Relaxed surfaces of Hf3Sn2O8 (P21/c)

Miller indices refer to the conventional cell with roughly a = 25.4 Å, b = 5.2 Å, c = 5.3 Å, beta = 95.7°. A slab's termination, or an adsorbate's site, needn't be the most stable one. Unless it was free, the lattice is the bulk crystal's, which may come from another functional.

A (100) slab (12 Hf, 32 O and 8 Sn atoms), relaxed in r2SCAN with the first 32 atoms held:
52
Lattice="5.2149 0 0 0 5.3134 0 0 0 37.562" pbc="T T F"
Sn 0.145 0.1 12.627
Sn 2.463 2.756 12.627
O 3.939 1.381 13.566
O 3.883 4.037 13.566
O 1.294 1.496 14.008
O 1.314 4.153 14.008
Hf 2.807 0.14 14.929
Hf 5.015 2.796 14.929
O 3.49 1.88 15.976
O 4.333 4.537 15.976
O 1.721 0.135 16.659
O 0.887 2.791 16.659
Hf 2.393 1.886 17.706
Hf 0.215 4.542 17.706
O 3.95 0.513 18.571
O 3.872 3.17 18.571
O 1.261 0.664 19.091
O 1.346 3.321 19.091
Hf 4.995 1.95 19.956
Hf 2.827 4.607 19.956
O 3.476 1.056 20.993
O 4.346 3.712 20.993
O 0.869 1.946 21.696
O 1.738 4.603 21.696
Hf 2.388 1.052 22.733
Hf 0.219 3.708 22.733
O 3.869 2.338 23.598
O 3.953 4.994 23.598
O 1.342 2.489 24.119
O 1.265 5.145 24.119
Hf 5 1.116 24.983
Hf 2.822 3.773 24.983
Sn 0.042 0.084 7.5
Sn 2.566 2.741 7.5
O 3.911 1.413 8.604
O 3.911 4.069 8.604
O 1.304 1.413 8.761
O 1.304 4.069 8.761
Sn 2.655 0.085 9.862
Sn 5.167 2.741 9.862
O 3.492 0.212 26.029
O 4.33 2.868 26.029
O 0.883 1.121 26.714
O 1.725 3.778 26.714
Hf 2.405 0.206 27.76
Hf 0.202 2.863 27.76
O 3.901 1.503 28.67
O 3.921 4.16 28.67
O 1.332 1.624 29.131
O 1.276 4.281 29.131
Sn 5.053 0.244 30.063
Sn 2.769 2.901 30.063

A (100) slab (12 Hf, 32 O and 8 Sn atoms), relaxed in r2SCAN:
52
Lattice="5.2149 0 0 0 5.3134 0 0 0 40.0932" pbc="T T F"
Sn 2.496 2.388 7.89
Sn 0.111 5.045 7.89
O 1.958 0.48 8.179
O 0.649 3.137 8.179
Sn 0.148 0.105 11.327
Sn 2.459 2.762 11.327
O 3.94 1.383 12.265
O 3.883 4.04 12.265
O 1.295 1.5 12.711
O 1.313 4.157 12.711
Hf 2.81 0.143 13.63
Hf 5.013 2.8 13.63
O 3.489 1.883 14.678
O 4.333 4.54 14.678
O 1.722 0.135 15.361
O 0.885 2.792 15.361
Hf 2.392 1.887 16.408
Hf 0.215 4.544 16.408
O 3.95 0.515 17.272
O 3.872 3.172 17.272
O 1.262 0.665 17.793
O 1.346 3.322 17.793
Hf 4.995 1.951 18.658
Hf 2.827 4.608 18.658
O 3.476 1.056 19.695
O 4.346 3.713 19.695
O 0.869 1.946 20.398
O 1.739 4.602 20.398
Hf 2.388 1.051 21.436
Hf 0.22 3.707 21.436
O 3.869 2.337 22.301
O 3.953 4.993 22.301
O 1.343 2.487 22.821
O 1.265 5.144 22.821
Hf 5 1.115 23.686
Hf 2.823 3.771 23.686
O 3.493 0.21 24.733
O 4.33 2.867 24.733
O 0.882 1.119 25.415
O 1.726 3.775 25.415
Hf 2.405 0.202 26.463
Hf 0.202 2.859 26.463
O 3.902 1.502 27.383
O 3.92 4.159 27.383
O 1.332 1.619 27.828
O 1.275 4.276 27.828
Sn 5.067 0.24 28.767
Sn 2.755 2.897 28.767
O 4.566 2.522 31.914
O 3.257 5.179 31.914
Sn 5.104 0.614 32.203
Sn 2.719 3.271 32.203

A (001) slab (24 Hf, 64 O and 16 Sn atoms), relaxed in r2SCAN with the first 46 atoms held:
104
Lattice="5.2149 0 0 0 25.4569 0 0 0 27.2261" pbc="T T F"
O 3.911 13.367 11.338
O 3.872 3.312 11.419
O 1.304 13.126 11.363
O 1.346 2.809 11.62
O 3.883 8.378 11.794
O 4.328 21.316 11.846
O 1.314 7.949 11.952
Hf 0.2 19.593 12.01
O 4.346 0.954 12.195
Sn 2.752 17.307 12.274
Hf 0.219 24.679 12.361
O 4.333 6.028 12.526
Sn 0.066 14.548 12.558
Hf 2.822 22.446 12.645
Hf 0.215 4.307 12.701
Sn 2.674 12.205 12.788
O 1.725 20.725 12.819
Hf 2.827 2.074 12.984
Sn 0.145 9.446 13.072
O 1.738 0.342 13.15
Hf 2.807 7.16 13.336
O 3.921 18.804 13.393
O 1.721 5.437 13.5
O 1.275 18.375 13.552
O 3.953 23.944 13.725
O 1.265 23.441 13.926
O 1.304 13.386 14.007
O 3.911 13.627 13.982
O 3.95 3.572 14.063
O 1.261 3.069 14.264
O 3.939 8.637 14.438
O 3.494 21.575 14.49
O 1.294 8.208 14.596
Hf 2.408 19.853 14.654
O 3.476 1.213 14.839
Sn 5.07 17.566 14.918
Hf 2.388 24.938 15.005
O 3.49 6.288 15.17
Sn 2.541 14.807 15.202
Hf 2.393 4.566 15.345
Hf 5 22.705 15.289
Sn 5.148 12.465 15.432
O 0.882 20.984 15.463
Hf 4.995 2.333 15.629
Sn 2.463 9.706 15.716
O 0.869 0.601 15.794
Sn 2.397 11.281 7.834
O 1.924 18.736 8.245
O 1.135 12.575 8.751
O 1.251 23.476 8.767
O 3.674 12.44 8.889
O 3.839 21.392 8.936
O 0.975 2.999 9.104
Sn 0.572 17.521 9.184
O 3.576 0.799 9.382
O 0.583 7.93 9.354
Hf 2.784 19.841 9.565
O 3.391 5.726 9.741
Sn 2.498 14.014 9.736
Hf 2.447 24.632 9.828
Hf 0.056 22.339 9.908
Hf 2.253 4.093 10.152
Hf 5.033 1.831 10.287
Sn 2.008 9.003 10.264
Sn 5.125 11.808 10.267
O 1.166 20.744 10.278
O 4.288 18.736 10.446
O 0.988 0.237 10.572
Hf 4.796 6.811 10.636
O 0.877 5.248 10.902
O 1.605 18.338 10.931
O 4.005 23.747 10.925
O 1.46 23.324 11.357
O 4.017 19.057 15.916
Hf 4.962 7.367 16.024
O 0.999 5.755 16.321
O 3.854 24.154 16.282
O 1.533 18.752 16.427
O 1.104 13.905 16.526
O 3.74 3.681 16.626
O 3.767 13.808 16.6
O 1.341 23.712 16.705
O 1.179 3.255 17.06
O 3.506 8.586 17.061
O 4.309 21.768 17.074
O 4.181 1.3 17.389
Hf 0.414 20.254 17.408
Sn 3.224 17.932 17.578
O 3.994 6.195 17.708
O 0.802 8.244 17.652
Hf 0.16 25.185 17.715
Sn 5.04 14.751 17.835
Hf 2.939 22.914 17.855
Hf 5.124 4.63 18.13
Hf 2.731 2.355 18.156
O 1.763 21.361 18.35
Hf 2.337 7.074 18.414
O 1.58 0.779 18.642
O 4.467 19.162 18.565
Sn 4.541 9.412 18.814
O 4.185 24.06 18.877
O 1.317 5.55 19.147
O 3.918 3.489 19.239
O 3.23 8.153 19.735

A (101) slab (36 Hf, 96 O and 24 Sn atoms), relaxed in r2SCAN with the first 88 atoms held:
156
Lattice="5.2149 0 0 0 26.5082 0 0 0 32.051" pbc="T T F"
O 3.921 21.452 11.825
Sn 0.066 17.114 11.855
O 0.887 7.593 12.057
O 1.275 21.063 12.066
Hf 2.388 1.276 12.181
Hf 4.995 4.195 12.223
O 3.883 10.916 12.338
O 3.494 24.386 12.347
Sn 2.674 14.865 12.548
O 1.314 10.527 12.578
O 0.869 2.53 12.731
Hf 2.408 22.73 12.851
Hf 5 25.652 12.904
O 3.872 5.877 12.981
O 1.346 5.424 13.278
Sn 0.145 12.218 13.377
O 3.911 16.496 13.435
O 0.882 24 13.419
O 4.333 8.76 13.524
O 1.304 16.264 13.507
Sn 5.07 20.542 13.566
O 3.869 0.827 13.664
O 1.342 0.374 13.962
Hf 0.215 7.108 14.038
Hf 2.807 10.03 14.092
O 4.346 3.721 14.212
Sn 2.541 17.895 14.394
O 3.901 22.233 14.364
O 1.721 8.374 14.596
O 1.332 21.844 14.605
Hf 0.219 2.057 14.72
Hf 2.827 4.976 14.762
O 3.939 11.697 14.877
O 4.328 25.167 14.886
O 1.294 11.308 15.117
Sn 5.148 15.646 15.087
O 1.738 3.312 15.27
Hf 0.2 23.512 15.39
Hf 2.822 26.434 15.443
O 3.95 6.659 15.52
O 1.261 6.206 15.818
Sn 2.463 12.999 15.916
O 1.304 17.046 16.047
O 3.911 17.277 15.974
O 1.725 24.782 15.958
O 3.49 9.541 16.063
Sn 2.752 21.324 16.105
O 3.953 1.609 16.203
O 1.265 1.156 16.501
Hf 2.393 7.889 16.578
Hf 5.015 10.811 16.631
O 3.476 4.503 16.751
Sn 0.066 18.677 16.934
O 3.921 23.015 16.903
O 0.887 9.156 17.135
O 1.275 22.626 17.144
Hf 2.388 2.839 17.259
Hf 4.995 5.758 17.301
O 3.883 12.479 17.416
O 3.494 25.949 17.425
Sn 2.674 16.427 17.627
O 1.314 12.09 17.657
O 0.869 4.093 17.809
Hf 2.408 24.293 17.929
Hf 5 0.707 17.983
O 3.872 7.44 18.059
O 1.346 6.987 18.357
Sn 0.145 13.781 18.455
O 3.911 18.059 18.514
O 0.882 25.563 18.497
O 4.333 10.323 18.602
O 1.304 17.827 18.586
Sn 5.07 22.105 18.644
O 3.869 2.39 18.743
O 1.342 1.937 19.04
Hf 0.215 8.67 19.117
Hf 2.807 11.593 19.17
O 4.346 5.284 19.29
O 3.901 23.796 19.443
Sn 2.541 19.458 19.473
O 1.721 9.937 19.674
O 1.332 23.407 19.683
Hf 0.219 3.62 19.798
Hf 2.827 6.539 19.84
O 4.328 0.222 19.964
O 3.939 13.26 19.955
O 1.294 12.871 20.196
Sn 5.148 17.209 20.166
O 2.122 9.111 7.515
Sn 0.712 10.385 8.122
O 1.647 4.239 8.269
O 4.529 7.073 8.282
O 4.243 2.104 8.928
O 1.414 25.799 8.934
Hf 3.127 8.271 8.982
Hf 0.424 5.57 9.06
O 0.602 20.851 9.401
Hf 2.848 3.354 9.62
O 1.811 6.852 9.567
O 4.018 23.712 9.573
Hf 0.204 0.653 9.71
O 4.095 10.028 9.728
O 1.415 9.693 10.073
Sn 0.018 14.274 10.147
O 1.618 1.886 10.247
O 4.019 4.997 10.302
Hf 2.613 24.916 10.288
Sn 1.961 19.833 10.507
Hf 5.109 22.314 10.46
Sn 2.579 11.335 10.73
O 1.302 4.695 10.839
O 1.528 23.356 10.927
O 3.862 0.027 10.971
O 3.622 7.897 11.027
O 1.339 15.496 11.028
O 4.001 15.625 11.002
Hf 2.405 6.355 11.544
Hf 5.075 9.27 11.526
O 1.191 26.195 11.481
O 3.522 2.893 11.652
Hf 2.809 1.446 20.443
O 1.693 4.912 20.38
O 4.017 8.126 20.539
Hf 0.15 25.032 20.486
O 1.576 26.441 20.928
O 1.344 7.788 21.046
O 3.884 18.786 21.03
O 3.68 10.97 21.095
O 1.263 18.578 21.118
O 3.899 3.116 21.182
Sn 2.713 23.071 21.325
Sn 3.24 14.508 21.506
Hf 0.093 12.027 21.559
Hf 2.585 9.418 21.728
O 1.152 2.831 21.773
O 3.589 5.928 21.779
Sn 0.14 20.325 21.863
O 3.852 24.774 22.068
O 1.203 24.267 22.186
Hf 4.995 7.177 22.31
Hf 2.337 4.476 22.407
O 1.179 10.615 22.442
O 3.256 1.042 22.454
O 4.599 13.49 22.616
Hf 4.722 2.234 22.938
Sn 2.745 18.249 22.852
Hf 2.071 26.005 22.953
O 0.966 5.733 23.104
O 3.784 8.531 23.085
O 1.562 19.944 23.375
O 4.109 19.863 23.471
O 0.411 0.456 23.635
O 3.559 3.573 23.756
Sn 2.851 21.332 24.066
Sn 4.705 24.784 24.227
O 2.911 25.508 24.643

A (510) slab (36 Hf, 96 O and 24 Sn atoms), relaxed in r2SCAN with the first 52 atoms held:
156
Lattice="5.3134 0 0 -2.4841 36.356 0 0 0 24.5457" pbc="T T F"
O 2.338 31.412 11.134
O 1.333 2.3 11.182
O 3.99 2.314 11.168
O 4.037 16.93 11.217
O 0.513 24.11 11.219
O 3.17 24.165 11.165
O -0.319 31.351 11.193
O 1.414 9.679 11.277
O 4.071 9.678 11.278
Sn 0.087 11.47 11.346
O 1.381 16.89 11.256
O 2.791 21.234 11.348
O 1.946 28.497 11.313
O 1.122 35.725 11.287
Sn 0.073 4.101 11.357
Hf 0.14 18.651 11.445
Hf -0.706 25.881 11.43
Hf -1.541 33.128 11.398
Sn 0.086 7.96 11.475
Hf 0.033 0.588 11.562
Sn 0.1 15.217 11.573
Hf -0.771 22.446 11.63
Hf -1.605 29.686 11.605
O 0.135 20.637 11.928
O -0.71 27.874 11.919
O -1.535 35.12 11.875
O 1.056 26.138 12.627
O 0.211 33.375 12.617
O 1.88 18.891 12.671
Hf 1.95 24.325 12.941
Hf 1.116 31.565 12.916
Sn 2.73 2.438 12.973
Hf 2.796 17.068 12.983
Sn 2.743 9.696 13.071
Hf 1.886 20.884 13.148
Hf 1.052 28.131 13.116
Hf 0.206 35.36 13.101
Sn 2.743 6.185 13.2
Sn 2.756 13.554 13.188
O -1.601 25.514 13.232
O 2.867 32.777 13.198
O 4.105 0.725 13.329
O 1.449 0.766 13.289
O 1.415 7.977 13.268
O 4.072 7.977 13.268
O -0.776 18.287 13.259
O -0.168 29.902 13.327
O 4.153 15.341 13.378
O 1.496 15.355 13.364
O 3.321 22.6 13.412
O 0.664 22.661 13.353
O 2.489 29.846 13.381
Sn 0.447 6.281 5.766
O 4.642 4.889 6.699
O 1.869 5.337 6.787
Sn 0.785 15.144 7.262
O 2.028 2.08 7.366
O 4.817 2.057 7.581
O 1.942 13.508 7.63
O -1.263 20.843 7.569
O 3.283 27.91 7.602
O -0.387 35.04 7.624
O 2.411 35.114 7.635
Hf 0.815 3.669 7.686
O 1.332 20.713 7.697
O 0.494 27.82 7.659
Sn 0.012 19.108 7.802
O 3.013 24.916 7.799
O 2.12 32.164 7.764
Hf 0.912 0.378 7.908
Sn 0.306 11.995 7.878
O -0.584 31.561 7.943
Hf 0.138 22.339 8.017
O 0.303 24.389 7.967
Hf -0.683 29.489 7.96
O -0.592 13.934 8.144
Hf -0.802 26.188 8.12
Hf -1.668 33.397 8.087
Sn 3.426 5.677 8.323
O 2.357 4.02 9.023
Hf 3.449 2.253 9.078
O 0.973 29.811 9.085
O 1.795 22.611 9.173
Hf 1.951 28.013 9.227
Hf 1.056 35.195 9.209
O 2.375 0.541 9.309
O 4.934 4.077 9.286
Hf 2.776 20.782 9.267
Sn 3.018 13.62 9.448
Hf 1.948 24.617 9.431
Hf 1.09 31.818 9.404
O 5.019 0.461 9.527
Sn 2.741 10.021 9.54
O 4.083 11.756 9.594
Sn 2.726 17.335 9.57
O -1.684 29.357 9.601
O 1.431 11.776 9.686
O -1.172 19.079 9.699
O 1.506 19.073 9.721
O -0.859 22.122 9.65
O 0.669 26.317 9.705
O -0.189 33.514 9.665
O 3.344 26.401 9.822
O 2.491 33.631 9.803
O 3.168 20.381 14.743
O 2.315 27.61 14.724
O -0.324 27.694 14.841
O -1.16 34.939 14.825
O 1.517 34.933 14.846
O 1.398 5.88 14.859
O 0.535 20.497 14.88
O 2.03 24.655 14.945
O 1.204 31.89 14.895
Sn 0.103 0.321 14.976
O 4.06 5.9 14.951
Sn 0.088 7.635 15.006
O 3.124 17.194 15.019
Sn -0.189 4.035 15.098
Hf -0.745 22.193 15.141
Hf -1.603 29.395 15.115
O 0.454 17.115 15.236
O 3.209 13.578 15.26
Hf -0.71 18.817 15.337
Hf -1.606 25.999 15.319
Hf 2.882 33.23 15.279
O -1.449 31.4 15.373
O 0.473 13.636 15.523
Hf -0.619 15.403 15.468
O -0.628 24.201 15.461
Sn -0.597 11.978 16.223
O 3.421 3.721 16.401
Hf 1.147 27.824 16.426
Hf 2.013 20.615 16.459
Hf 0.207 31.672 16.528
Hf 1.917 17.278 16.638
O 0.93 22.45 16.603
Hf 1.028 24.522 16.586
O 0.043 29.622 16.579
Sn 2.523 5.66 16.668
O 2.645 29.095 16.747
Sn 0.333 34.904 16.743
O 3.538 21.848 16.782
O -0.987 33.299 16.848
O 0.888 4.148 16.916
Hf 2.014 13.986 16.86
O 3.248 18.897 16.911
O 0.732 18.972 16.922
O 2.375 26.101 16.944
O -0.148 26.191 16.886
O 3.325 15.598 16.965
O 1.608 33.168 16.977
O 0.801 15.575 17.18
Sn 2.044 2.511 17.283
O 0.96 12.319 17.759
O 3.501 12.767 17.847
Sn 2.382 11.375 18.78
